Relaxed structures: amorphous SiO2/HfO2 with an oxide layer of 75% C and 25% Sc

Each slab has the added oxide between SiO2 below and HfO2 above. Learned potentials melted, quenched and relaxed it. DFT then relaxed only its middle, for up to 12 steps.

A slab (C6Hf24O111Sc2Si24), relaxed in r2SCAN:
167
Lattice="10.5 0 0 0 10.5 0 0 0 30" pbc="T T F"
O 9.19 0.723 5.23
O 6.332 1.3 5.209
O 3.861 0.31 5.372
O 1.359 10.039 5.455
O 3.289 8.157 5.636
O 3.444 5.372 5.788
Si 7.74 1.018 5.983
Si 2.856 9.693 6.018
Si 10.483 0.13 6.101
Si 4.929 1.329 6.063
O 4.402 2.863 6.143
Si 3.821 6.833 6.415
O 5.456 6.79 6.432
Si 3.469 4.04 6.738
O 7.414 4.981 6.702
O 1.947 3.514 6.788
O 8.003 7.577 6.798
O 7.447 10.14 6.765
O 9.841 3.925 6.936
O 0.426 1.409 6.971
O 7.867 2.301 6.97
O 9.927 9.384 6.974
Si 6.879 6.454 7.127
Si 0.567 2.962 7.362
Si 8.284 3.799 7.398
Si 8.409 9.022 7.403
O 5.157 0.792 7.596
O 3.045 9.826 7.649
O 3.082 6.84 7.893
O 3.98 4.497 8.243
O 5.314 8.679 8.416
Si 4.472 10.071 8.422
O 6.716 6.516 8.746
O 0.556 2.949 8.98
O 8.104 3.951 8.989
O 8.279 9.181 8.995
Si 3.378 5.759 9.066
Si 5.681 7.493 9.515
O 2.988 2.392 9.799
O 2.132 5.044 9.8
O 4.151 0.04 9.92
Si 1.738 3.449 10.016
O 4.421 6.59 10.013
O 1.359 0.276 10.179
Si 2.862 0.89 10.434
Si 7.426 3.719 10.395
Si 7.859 9.06 10.579
O 7.673 2.054 10.689
O 6.542 8.122 10.722
O 5.837 3.86 10.758
O 7.157 10.487 11.186
C 6.893 1.219 11.29
O 8.279 4.614 11.384
O 1.426 3.338 11.581
O 9.037 8.632 11.55
Si 1.149 0.16 11.851
O 5.864 1.59 11.975
O 2.708 0.762 12.059
O 1.042 9.067 12.19
Si 5.44 3.278 12.259
O 10.468 1.001 12.488
O 3.913 3.436 12.715
Si 10.176 8.396 12.748
Si 2.22 3.55 13.019
Si 7.991 4.729 12.984
O 4.346 6.303 12.954
O 10.35 6.813 13.015
C 4.3 7.472 13.019
O 4.268 8.634 13.047
O 6.683 3.714 13.222
O 1.717 5.062 13.428
O 7.589 6.186 13.399
O 9.5 4.296 13.562
Si 0.243 5.53 13.953
Sc 10.129 2.192 14.086
O 1.582 2.591 14.109
O 9.825 9.161 14.116
O 7.261 9.075 14.228
O 8.578 1.018 14.517
O 3.839 0.944 14.842
Si 8.527 9.922 14.764
Hf 7.189 7.24 15.035
C 4.825 1.377 15.25
O 0.033 5.652 15.507
O 5.843 1.907 15.562
O 5.381 7.128 15.645
O 9.69 3.235 16.247
O 7.265 5.341 16.339
O 8.743 7.349 16.292
O 8.49 9.818 16.398
Hf 9.108 5.328 16.984
Sc 7.16 0.772 17.097
O 5.517 10.172 17.099
C 9.997 2.396 17.216
O 4.546 4.328 17.174
Hf 5.444 6.037 17.299
O 9.252 1.465 17.501
O 0.621 2.589 17.817
Hf 8.665 8.534 18.018
O 4.119 7.237 18.33
O 6.695 7.664 18.402
O 6.587 2.127 18.485
O 8.838 6.471 18.641
O 3.408 2.167 18.745
O 8.778 3.923 18.681
O 10.461 8.406 18.735
Hf 5.154 9.171 18.699
Hf 5.061 3.412 18.895
O 7.489 10.136 18.86
Hf 1.847 3.595 19.113
O 6.136 5.135 19.181
O 0.791 5.283 19.162
O 3.265 9.699 19.156
O 3.471 4.719 19.729
C 8.64 3.918 19.929
Hf 10.481 6.91 20.017
Hf 3.287 0.793 20.219
Hf 7.009 1.11 20.204
Hf 7.167 6.558 20.162
Hf 3.517 6.652 20.151
O 5.295 0.044 20.272
O 9.403 0.336 20.577
O 8.518 2.767 20.558
O 1.15 0.145 20.651
O 5.389 2.536 20.738
O 1.755 2.599 20.739
O 8.616 4.973 20.663
O 1.823 7.531 20.69
O 5.309 7.558 20.682
O 8.699 7.792 20.738
C 0.027 0.507 21.015
O 0.026 1.252 22.338
O 3.522 1.252 22.34
O 7.025 1.252 22.339
O 0.026 6.503 22.343
O 3.523 6.502 22.344
O 7.022 6.503 22.343
O 0.023 3.773 22.531
O 3.524 3.774 22.536
O 7.024 3.774 22.534
O 0.024 9.023 22.534
O 3.527 9.026 22.533
O 7.023 9.024 22.537
Hf 1.773 2.656 22.824
Hf 5.274 2.657 22.824
Hf 8.774 2.656 22.824
Hf 1.775 7.906 22.827
Hf 5.273 7.905 22.83
Hf 8.774 7.906 22.828
Hf 0.024 5.239 23.922
Hf 3.523 5.24 23.925
Hf 7.024 5.24 23.923
Hf 0.025 10.491 23.92
Hf 3.525 10.491 23.921
Hf 7.025 10.489 23.922
O 1.773 1.28 24.296
O 5.275 1.274 24.291
O 8.774 1.276 24.293
O 1.774 6.53 24.299
O 5.271 6.525 24.299
O 8.774 6.527 24.297
O 1.775 9.34 24.349
O 1.771 4.088 24.351
O 5.275 4.085 24.353
O 8.774 4.086 24.351
O 5.273 9.334 24.358
O 8.775 9.336 24.354

A slab (C6Hf24O111Sc2Si24), relaxed in r2SCAN:
167
Lattice="10.5 0 0 0 10.5 0 0 0 30" pbc="T T F"
O 3.067 4.83 5.293
O 5.625 4.54 5.412
O 4.667 7.1 5.361
O 2.52 8.545 5.488
O 5.421 1.825 5.673
O 1.335 2.779 5.702
O 0.708 10.421 5.745
Si 4.436 5.567 5.807
O 0.04 7.7 5.822
O 4.965 9.688 5.805
O 9.241 5.176 5.933
Si 4.02 8.399 6.097
O 3.071 0.876 6.194
O 7.597 3.036 6.172
Si 1.106 8.886 6.205
Si 1.522 1.25 6.308
Si 5.995 3.208 6.277
Si 2.011 4.146 6.335
Si 4.64 0.647 6.439
Si 10.241 6.297 6.6
O 1.077 5.396 6.788
Si 8.636 4.002 6.902
O 4.352 5.691 7.427
O 9.753 3.099 7.643
O 2.792 3.655 7.688
O 3.855 8.33 7.727
O 5.402 3.393 7.802
O 1.316 8.785 7.832
O 1.115 1.322 7.853
O 5.012 0.699 8.023
O 9.558 6.74 8.02
O 7.817 4.798 8.059
Si 4.153 4.334 8.286
Si 10.461 2.067 8.661
Si 2.661 8.774 8.749
Si 8.626 5.834 8.988
O 9.508 0.986 9.383
O 3.024 10.25 9.353
Si 4.421 0.564 9.528
O 0.651 2.981 9.804
O 7.424 6.554 9.772
O 3.887 4.52 9.872
O 9.609 5.139 10.041
O 4.14 2.043 10.139
O 2.589 7.863 10.11
O 5.396 10.367 10.62
O 10.366 9.386 10.831
Si 9.701 0.373 10.871
Si 3.685 3.321 10.972
Si 0.71 2.864 11.407
Si 7.161 6.606 11.359
O 8.248 0.213 11.54
Si 9.685 5.396 11.632
O 5.671 6.218 11.737
Si 2.871 7.917 11.736
O 7.48 8.123 11.667
O 0.087 1.417 11.769
O 2.29 2.99 11.759
O 10.367 6.828 11.889
O 8.142 5.552 12.145
O 10.463 4.091 12.175
O 3.131 6.359 12.215
Si 0.023 8.422 12.153
O 4.17 8.753 12.19
Si 5.051 10.133 12.231
O 4.46 3.949 12.289
O 1.589 8.524 12.545
Si 7.867 9.447 12.474
Si 4.489 5.574 12.582
O 4.263 0.865 12.833
O 6.438 9.874 13.118
O 9.322 8.966 13.155
Sc 3.531 2.219 14.079
O 6.68 3.293 14.064
O 4.887 5.791 14.185
C 7.729 3.657 14.398
O 8.855 0.967 14.487
O 8.78 4.012 14.741
O 1.71 1.586 14.787
O 3.257 4.395 14.836
C 4.239 5.143 15.158
O 3.044 8.911 15.191
C 8.591 0.782 15.597
O 7.877 8.251 15.641
O 4.371 2.135 15.725
C 3.987 8.781 15.857
C 1.483 1.51 16.049
C 8.097 7.246 16.156
O 4.636 5.263 16.341
O 4.946 8.646 16.508
O 1.135 0.423 16.623
O 8.339 6.21 16.642
O 8.283 0.601 16.701
O 1.614 2.559 16.808
Sc 3.499 3.371 16.963
O 3.648 2.167 18.518
O 3.089 4.676 18.625
O 6.649 1.933 18.713
O 10.01 1.9 18.662
O 3.099 7.175 18.674
O 6.639 7.169 18.663
O 10.173 7.157 18.696
O 10.064 9.923 18.728
Hf 1.218 0.655 18.797
O 6.628 4.715 18.755
O 10.156 4.707 18.769
O 6.629 9.954 18.778
O 3.149 10.12 18.759
Hf 4.915 6.052 19.03
Hf 4.976 0.742 19.145
Hf 8.351 0.749 19.11
Hf 1.368 6.021 19.146
Hf 8.393 5.969 19.085
O 1.495 2.189 20.158
Hf 3.207 3.321 20.223
Hf 6.655 3.326 20.227
Hf 10.165 3.286 20.178
Hf 3.114 8.642 20.183
Hf 6.641 8.555 20.219
Hf 10.137 8.572 20.225
O 8.391 2.189 20.54
O 1.397 7.442 20.548
O 4.872 7.449 20.456
O 8.386 7.42 20.48
O 4.927 2.152 20.63
O 4.847 4.745 20.628
O 1.343 9.968 20.595
O 1.438 4.697 20.692
O 8.393 4.708 20.677
O 4.88 9.933 20.708
O 8.388 9.951 20.697
O 3.14 3.557 22.356
O 6.64 3.558 22.354
O 10.143 3.559 22.355
O 3.14 8.808 22.354
O 6.642 8.809 22.351
O 10.142 8.809 22.353
O 3.142 0.835 22.548
O 6.641 0.835 22.547
O 10.143 0.836 22.547
O 6.643 6.085 22.547
O 10.143 6.086 22.548
O 3.142 6.084 22.551
Hf 1.391 4.971 22.84
Hf 4.892 4.971 22.839
Hf 8.393 4.972 22.838
Hf 1.392 10.223 22.838
Hf 4.891 10.222 22.837
Hf 8.392 10.223 22.836
Hf 3.142 2.307 23.939
Hf 6.642 2.307 23.938
Hf 10.143 2.307 23.937
Hf 3.143 7.558 23.938
Hf 6.643 7.558 23.935
Hf 10.142 7.559 23.938
O 1.389 3.602 24.314
O 4.892 3.603 24.313
O 8.392 3.601 24.311
O 1.39 8.853 24.311
O 4.893 8.853 24.31
O 8.39 8.852 24.308
O 1.393 1.16 24.362
O 4.892 1.162 24.362
O 8.392 1.16 24.361
O 1.392 6.411 24.363
O 4.894 6.413 24.361
O 8.392 6.411 24.363

A slab (C6Hf24O111Sc2Si24), relaxed in r2SCAN:
167
Lattice="10.5 0 0 0 10.5 0 0 0 30" pbc="T T F"
O 4.816 9.271 5.231
O 5.303 1.534 5.357
O 7.318 10.379 5.442
O 2.946 6.941 5.454
O 1.127 8.597 5.545
O 5.71 4.229 5.658
Si 5.718 0.02 5.805
O 1.994 0.681 5.875
O 5.503 6.865 5.939
Si 4.252 7.87 5.947
O 0.053 6.23 6.021
Si 1.434 7.113 6.14
O 9.991 10.393 6.148
Si 5.011 2.874 6.239
O 3.381 3.003 6.205
O 7.854 5.862 6.157
O 0.699 2.908 6.315
O 8.59 2.023 6.432
Si 6.28 5.552 6.446
Si 1.025 9.971 6.374
Si 8.499 0.38 6.454
Si 2.096 2.129 6.631
Si 9.253 5.872 6.989
Si 9.8 2.844 7.162
O 5.594 0.103 7.428
O 3.852 8.416 7.414
O 9.397 4.352 7.528
O 5.571 2.79 7.784
O 1.685 7.072 7.76
O 1.512 9.627 7.904
O 8.112 10.235 7.897
O 6.005 5.307 8.047
O 2.183 1.842 8.235
O 9.069 6.907 8.253
Si 2.499 8.381 8.295
O 10.091 1.973 8.498
Si 6.66 10.375 8.61
Si 5.738 3.947 8.923
Si 0.971 1.937 9.34
O 6.149 9.004 9.292
O 6.702 0.953 9.79
O 7.032 3.574 9.836
Si 9.264 7.282 9.84
O 2.95 8.106 9.794
O 4.643 4.449 10.002
O 0.184 8.061 10.298
O 0.991 0.673 10.361
O 0.785 3.234 10.36
O 8.129 8.155 10.517
O 9.395 5.897 10.713
O 6.211 6.688 10.733
Si 6.427 8.393 10.787
O 8.949 0.702 11.076
Si 5.214 5.501 11.149
Si 7.335 0.629 11.251
Si 3.526 7.777 11.272
Si 7.197 3.421 11.437
O 4.86 8.595 11.514
Si 10.447 0.613 11.611
Si 10.419 3.343 11.742
O 8.795 3.602 11.711
O 3.84 6.202 11.675
Si 0.681 8.332 11.824
O 6.893 9.72 11.843
O 6.868 1.96 12.082
O 6.14 4.49 12.118
O 2.238 8.188 12.18
Si 9.651 5.815 12.303
O 0.203 9.76 12.433
O 0.19 1.944 12.543
O 0.309 4.677 12.585
O 10.381 7.255 12.787
O 8.454 5.945 13.376
O 4.594 1.365 14.052
C 4.555 0.207 14.153
O 4.502 9.557 14.31
Sc 9.009 7.512 14.444
O 2.944 3.893 14.503
O 7.279 3.534 14.712
C 6.663 4.542 14.713
O 6.009 5.475 14.855
O 7.606 8.925 15.03
O 0.312 8.511 15.2
C 2.449 4.056 15.521
O 3.168 6.856 15.597
O 7.371 0.533 15.679
C 7.314 9.753 15.918
O 9.082 6.373 16.03
C 3.695 7.66 16.237
C 0.321 9.074 16.303
O 1.926 4.203 16.573
Hf 7.657 2.318 16.687
O 9.715 9.499 16.845
O 4.23 8.442 16.914
O 1.43 9.243 16.982
O 9.057 3.563 17.139
O 6.954 9.369 17.114
O 6.169 3.331 17.296
Hf 9.059 5.533 17.666
O 7.681 1.087 18.381
O 0.483 5.638 18.496
O 7.155 5.686 18.506
O 0.299 0.77 18.607
O 3.862 5.743 18.566
O 3.817 0.276 18.663
O 3.769 3.218 18.664
O 9.081 7.473 18.748
Hf 5.496 4.457 18.789
Hf 9.101 9.749 18.778
Sc 5.795 9.834 18.792
Hf 2.191 4.581 18.861
Hf 1.907 9.934 18.858
O 5.359 8.079 19.529
O 2.395 8.127 19.565
O 0.179 9.031 19.793
O 7.495 9.106 19.779
Hf 0.266 7.038 20.05
Hf 7.351 7.095 20.03
Hf 3.899 1.746 20.062
O 1.736 3.123 20.066
O 9.059 3.11 20.068
Hf 0.154 1.936 20.205
Hf 7.479 1.957 20.223
O 5.787 3.066 20.174
Hf 3.886 7 20.171
O 5.619 0.567 20.534
O 9.059 0.546 20.643
O 2.13 0.599 20.614
O 2.084 5.761 20.581
O 5.619 5.766 20.619
O 9.086 6.047 20.709
O 0.35 1.743 22.27
O 3.849 1.748 22.263
O 7.345 1.744 22.265
O 0.346 6.994 22.274
O 3.851 6.998 22.271
O 7.347 6.994 22.274
O 0.35 4.467 22.465
O 3.844 4.471 22.466
O 7.345 4.47 22.465
O 0.346 9.718 22.46
O 3.845 9.722 22.469
O 7.348 9.717 22.464
Hf 2.095 0.334 22.75
Hf 5.598 0.332 22.752
Hf 9.096 0.333 22.751
Hf 2.097 5.582 22.758
Hf 5.595 5.584 22.759
Hf 9.099 5.584 22.756
Hf 7.345 2.997 23.849
Hf 0.347 2.997 23.852
Hf 3.846 2.995 23.851
Hf 0.347 8.25 23.853
Hf 3.846 8.248 23.855
Hf 7.348 8.246 23.856
O 2.104 1.702 24.224
O 5.598 1.702 24.223
O 9.09 1.705 24.221
O 2.103 6.954 24.227
O 5.597 6.951 24.233
O 9.098 6.954 24.229
O 2.095 4.142 24.284
O 5.592 4.142 24.279
O 9.098 4.144 24.276
O 2.092 9.395 24.278
O 5.598 9.392 24.277
O 9.098 9.395 24.277

A slab (C6Hf24O111Sc2Si24), relaxed in r2SCAN:
167
Lattice="10.5 0 0 0 10.5 0 0 0 30" pbc="T T F"
O 3.835 1.949 5.283
O 5.42 7.312 5.282
O 7.179 9.641 5.443
O 4.566 9.791 5.365
O 4.214 4.76 5.53
O 2.009 0.063 5.717
O 2.869 7.014 5.821
O 0.617 8.298 5.774
Si 5.799 8.831 5.848
O 9.753 10.49 5.775
Si 3.579 0.453 5.926
O 0.619 5.64 5.909
Si 4.319 6.324 6.025
O 7.817 1.751 6.133
Si 3.627 3.347 6.129
Si 8.202 0.136 6.255
O 2.006 3.444 6.307
Si 0.658 9.84 6.271
O 9.778 3.491 6.417
Si 1.352 7.005 6.37
Si 0.667 4.243 6.739
Si 8.435 2.931 7.117
O 5.976 8.555 7.441
O 3.978 0.544 7.504
O 4.425 3.103 7.525
O 7.401 4.099 7.64
O 4.625 6.351 7.628
O 8.092 10.269 7.85
O 0.725 9.852 7.88
O 1.272 7.04 8.003
O 0.771 4.534 8.338
Si 4.677 1.736 8.363
O 8.822 2.155 8.484
Si 5.634 7.336 8.454
O 6.238 1.427 8.687
Si 7.788 0.97 8.898
O 6.863 6.361 8.904
Si 1.17 5.898 9.131
Si 7.158 4.746 9.166
Si 1.096 9.874 9.414
O 3.862 1.857 9.73
O 4.979 8.127 9.716
O 2.507 9.14 9.714
O 1.182 0.932 9.849
O 2.586 5.83 9.908
O 5.834 4.199 9.967
O 8.403 4.258 10.158
O 0.056 6.247 10.243
O 10.372 9.201 10.245
O 7.872 0.625 10.444
Si 3.825 8.842 10.611
Si 3.929 1.404 11.266
O 0.119 2.791 11.279
O 4.253 10.285 11.304
Si 1.045 1.446 11.377
Si 9.224 3.654 11.463
Si 5.346 4.095 11.523
Si 2.96 6.132 11.466
O 3.424 7.683 11.688
O 4.088 5.056 11.833
O 4.976 2.5 11.919
Si 0.093 6.26 11.874
Si 10.145 9.328 11.854
O 2.518 1.792 11.964
Si 7.918 0.751 12.057
O 0.625 0.111 12.249
O 8.379 2.426 12.247
O 9.618 5.011 12.316
O 1.614 5.898 12.352
O 10.309 7.789 12.38
O 8.754 9.913 12.403
O 6.786 7.34 12.509
O 6.48 4.362 12.606
O 6.697 0.815 13.057
C 6.776 6.927 13.599
Sc 6.678 2.713 13.666
O 6.748 6.526 14.689
O 9.298 7.815 14.977
C 4.626 0.861 15.196
O 5.123 1.928 15.157
O 7.808 3.358 15.165
O 3.379 6.327 15.245
O 4.144 10.32 15.236
O 0.094 2.1 15.298
C 1.193 2.471 15.41
O 2.27 2.895 15.449
O 9.449 10.075 15.366
C 9.738 8.855 15.541
C 2.297 6.091 15.568
O 1.191 5.849 15.867
C 7.93 4.175 16.141
O 9.031 4.832 16.262
O 0.06 8.618 16.572
Hf 9.568 6.72 16.922
O 6.985 4.314 16.974
O 1.635 0.683 17.146
Hf 10.273 0.212 17.35
O 7.951 7.468 17.454
O 8.604 10.312 18.543
O 0.1 6.679 18.617
O 10.485 1.837 18.665
O 5.638 2.492 18.881
O 5.633 6.225 18.854
O 3.086 9.544 18.908
Hf 6.627 4.321 19.018
O 0.524 9.621 18.954
O 6.013 9.574 19.044
O 2.841 6.241 19.137
Hf 1.939 0.946 19.177
Hf 6.963 7.793 19.167
O 2.811 2.732 19.302
Sc 7.091 0.986 19.393
O 8.077 2.994 19.434
Hf 1.886 7.955 19.398
O 8.028 5.657 19.665
Hf 9.747 2.522 20.417
Hf 4.333 6.288 20.427
O 8.506 8.076 20.412
Hf 4.463 9.624 20.436
Hf 9.603 9.777 20.425
Hf 4.36 2.454 20.451
Hf 9.731 6.225 20.452
O 3.276 0.743 20.768
O 0.054 4.398 20.848
O 5.339 4.387 20.768
O 0.579 0.899 20.925
O 8.481 0.894 20.861
O 5.725 7.804 20.923
O 0.511 7.877 20.943
O 3.22 7.992 20.903
O 5.745 0.873 20.951
O 4.518 2.645 22.593
O 9.772 2.629 22.594
O 4.521 6.135 22.593
O 9.776 6.132 22.595
O 4.519 9.632 22.585
O 9.769 9.638 22.588
O 1.796 2.639 22.792
O 7.046 2.638 22.787
O 1.799 6.136 22.788
O 7.051 6.133 22.782
O 1.796 9.637 22.78
O 7.043 9.634 22.792
Hf 0.681 0.886 23.074
Hf 5.934 0.886 23.074
Hf 0.683 4.387 23.08
Hf 5.93 4.387 23.077
Hf 0.683 7.887 23.072
Hf 5.932 7.881 23.074
Hf 3.267 2.638 24.178
Hf 8.517 2.634 24.176
Hf 3.268 6.137 24.178
Hf 8.516 6.132 24.175
Hf 3.267 9.636 24.169
Hf 8.519 9.633 24.173
O 4.559 0.888 24.541
O 9.81 0.881 24.548
O 9.81 4.382 24.55
O 4.561 7.887 24.545
O 9.811 7.889 24.542
O 2.12 0.885 24.6
O 7.37 0.887 24.601
O 2.119 4.39 24.609
O 4.561 4.389 24.552
O 7.369 4.387 24.604
O 2.12 7.89 24.599
O 7.37 7.879 24.601

A slab (C6Hf24O111Sc2Si24), relaxed in r2SCAN:
167
Lattice="10.5 0 0 0 10.5 0 0 0 30" pbc="T T F"
O 3.696 0.195 5.325
O 1.957 2.213 5.362
O 0.95 10.071 5.412
O 6.264 9.827 5.525
O 7.103 7.134 5.698
O 8.821 9.131 5.708
Si 2.177 0.62 5.785
O 6.562 4.452 5.793
O 9.173 5.46 5.789
O 1.336 4.87 5.879
O 0.394 7.495 6.04
O 3.919 3.954 6.137
Si 5.102 0.3 6.181
Si 2.313 3.588 6.229
Si 7.601 5.665 6.235
Si 7.304 8.705 6.153
Si 10.387 9.056 6.196
O 5.554 1.892 6.301
Si 0.138 5.901 6.389
Si 5.445 3.518 6.595
O 2.238 0.575 7.393
O 10.259 9.547 7.738
O 4.855 10.169 7.665
O 2.057 3.175 7.776
O 6.982 8.707 7.766
O 7.612 5.646 7.858
O 0.058 5.784 8.004
O 5.776 3.847 8.185
Si 1.889 1.726 8.461
Si 5.565 8.991 8.531
O 4.657 7.613 8.571
O 0.335 1.472 8.857
Si 6.919 4.729 8.989
O 2.107 7.035 9.104
Si 10.296 10.442 9.067
Si 0.817 6.069 9.379
O 2.926 1.562 9.663
O 7.949 3.722 9.736
Si 3.632 6.963 9.667
O 8.867 0.127 9.827
O 5.757 9.564 10.027
O 1.349 4.691 10.083
O 6.407 5.782 10.12
O 0.835 9.734 10.116
O 3.814 5.404 10.16
O 10.253 6.771 10.38
O 3.77 7.845 11.02
Si 2.639 4.71 11.079
Si 3.165 1.627 11.251
Si 8.338 3.634 11.323
Si 8.691 0.55 11.397
O 4.662 1.03 11.543
Si 5.699 10.259 11.489
O 3.037 3.227 11.623
O 8.753 2.141 11.673
O 9.582 4.59 11.699
Si 6.734 5.841 11.715
Si 0.967 9.965 11.725
Si 9.628 6.216 11.776
O 7.216 0.135 11.885
O 2.034 0.697 11.976
O 8.087 6.721 11.952
O 7.056 4.288 12.135
O 9.954 10.404 12.208
O 2.297 5.767 12.276
O 5.53 6.525 12.535
Si 4.486 7.776 12.47
O 1.465 8.627 12.47
O 5.246 9.19 12.627
O 0.037 6.698 12.99
Si 1.669 7.083 13.068
O 3.374 7.61 13.646
C 4.874 2.15 14.523
O 3.751 2.44 14.473
O 5.999 1.868 14.553
O 10.159 2.793 14.647
O 0.738 0.737 14.745
C 0.21 1.76 14.712
O 1.625 6.759 14.786
O 8.189 10.451 15.118
O 7.654 5.022 15.564
O 0.068 5.411 15.686
C 0.884 6.333 15.79
Sc 3.183 7.828 15.9
C 7.716 6.083 16.035
C 7.721 0.082 16.162
O 3.095 9.801 16.23
O 7.831 7.143 16.517
O 4.503 6.941 16.823
O 1.233 6.976 16.844
O 4.411 0.91 17.019
O 8.447 2.59 16.981
Hf 9.96 3.763 17.008
C 3.396 0.171 17.105
O 0.934 2.559 17.064
O 7.25 0.152 17.232
O 2.632 0.285 18.19
O 9.791 5.51 18.457
O 6.447 5.56 18.631
O 9.893 0.506 18.66
O 2.815 8.134 18.689
Hf 8.217 1.766 18.837
O 6.328 2.654 18.813
O 2.804 5.625 18.754
Hf 4.631 6.74 18.832
O 6.385 8.111 18.819
O 9.813 8.09 18.792
Hf 1.115 1.717 18.932
O 2.883 2.857 18.896
Sc 4.542 1.754 18.997
O 9.897 3.039 18.955
Hf 1.112 6.807 19.026
Hf 8.068 6.823 19.075
O 7.854 0.032 19.982
O 4.664 10.469 19.953
Hf 9.835 9.573 20.121
Hf 6.345 4.157 20.219
Hf 2.868 9.375 20.214
O 1.206 0.033 20.27
Hf 2.88 4.259 20.316
O 4.655 5.288 20.354
Hf 6.302 9.32 20.382
Hf 9.839 4.327 20.496
O 1.047 5.348 20.453
O 8.102 5.359 20.484
O 1.09 2.826 20.728
O 8.126 2.821 20.68
O 4.626 2.858 20.748
O 4.551 8.017 20.683
O 1.125 8.057 20.667
O 8.114 8.082 20.719
O 2.844 1.048 22.324
O 6.348 1.049 22.324
O 9.847 1.048 22.325
O 2.851 6.299 22.324
O 6.353 6.298 22.321
O 9.848 6.297 22.323
O 2.852 3.576 22.524
O 6.354 3.577 22.521
O 9.851 3.576 22.522
O 2.851 8.827 22.518
O 6.35 8.826 22.516
O 9.851 8.826 22.519
Hf 1.1 2.464 22.81
Hf 4.603 2.466 22.809
Hf 8.101 2.464 22.81
Hf 1.101 7.715 22.806
Hf 4.6 7.715 22.804
Hf 8.101 7.714 22.803
Hf 2.852 5.05 23.911
Hf 6.354 5.053 23.909
Hf 9.851 5.05 23.91
Hf 2.849 10.302 23.909
Hf 6.349 10.299 23.908
Hf 9.849 10.301 23.909
O 1.098 1.096 24.283
O 4.598 1.097 24.28
O 8.099 1.097 24.285
O 1.1 3.904 24.338
O 4.604 3.906 24.335
O 8.102 3.907 24.335
O 1.102 6.346 24.279
O 4.603 6.347 24.278
O 8.101 6.349 24.282
O 1.1 9.155 24.331
O 4.601 9.155 24.332
O 8.098 9.156 24.328
